Relaxed crystal structures

Ni7Cu (Fm-3m), relaxed in r2SCAN:
{"group": "Fm-3m", "cell": {"a": 6.974}, "sites": [["Cu", "4a", 0, 0, 0], ["Ni", "4b", 0.5, 0.5, 0.5], ["Ni", "24d", 0, 0.25, 0.25]]}

Ni6PdPt (Fm-3m), relaxed in r2SCAN:
{"group": "Fm-3m", "cell": {"a": 7.233}, "sites": [["Pt", "4a", 0, 0, 0], ["Pd", "4b", 0.5, 0.5, 0.5], ["Ni", "24d", 0, 0.25, 0.25]]}

Co6PdPt (Fm-3m), relaxed in r2SCAN:
{"group": "Fm-3m", "cell": {"a": 7.29}, "sites": [["Pt", "4a", 0, 0, 0], ["Pd", "4b", 0.5, 0.5, 0.5], ["Co", "24d", 0, 0.25, 0.25]]}

Co6NiPt (Fm-3m), relaxed in r2SCAN:
{"group": "Fm-3m", "cell": {"a": 7.17}, "sites": [["Pt", "4a", 0, 0, 0], ["Ni", "4b", 0.5, 0.5, 0.5], ["Co", "24d", 0, 0.25, 0.25]]}

Co6RhPt (Fm-3m), relaxed in r2SCAN:
{"group": "Fm-3m", "cell": {"a": 7.28}, "sites": [["Pt", "4a", 0, 0, 0], ["Rh", "4b", 0.5, 0.5, 0.5], ["Co", "24d", 0, 0.25, 0.25]]}

Co6RhPd (Fm-3m), relaxed in r2SCAN:
{"group": "Fm-3m", "cell": {"a": 7.261}, "sites": [["Pd", "4a", 0, 0, 0], ["Rh", "4b", 0.5, 0.5, 0.5], ["Co", "24d", 0, 0.25, 0.25]]}

Co6IrPd (Fm-3m), relaxed in r2SCAN:
{"group": "Fm-3m", "cell": {"a": 7.278}, "sites": [["Pd", "4a", 0, 0, 0], ["Ir", "4b", 0.5, 0.5, 0.5], ["Co", "24d", 0, 0.25, 0.25]]}

NiPd6Sn (Fm-3m), relaxed in PBEsol:
{"group": "Fm-3m", "cell": {"a": 7.778}, "sites": [["Sn", "4a", 0, 0, 0], ["Ni", "4b", 0.5, 0.5, 0.5], ["Pd", "24d", 0, 0.25, 0.25]]}

Co6RhPt (P-6m2), relaxed in r2SCAN:
{"group": "P-6m2", "cell": {"a": 5.168, "c": 4.088}, "sites": [["Pt", "1c", "1/3", "2/3", 0], ["Rh", "1f", "2/3", "1/3", 0.5], ["Co", "3j", 0.8406, 0.1594, 0], ["Co", "3k", 0.1581, 0.8419, 0.5]]}

Co6RhPt (Pmma), relaxed in r2SCAN:
{"group": "Pmma", "cell": {"a": 4.087, "b": 5.167, "c": 8.95}, "sites": [["Pt", "2e", 0.25, 0, 0.3323], ["Rh", "2f", 0.25, 0.5, 0.8346], ["Co", "2e", 0.25, 0, 0.8433], ["Co", "2f", 0.25, 0.5, 0.3395], ["Co", "4k", 0.25, 0.2654, 0.5791], ["Co", "4k", 0.25, 0.2416, 0.0794]]}
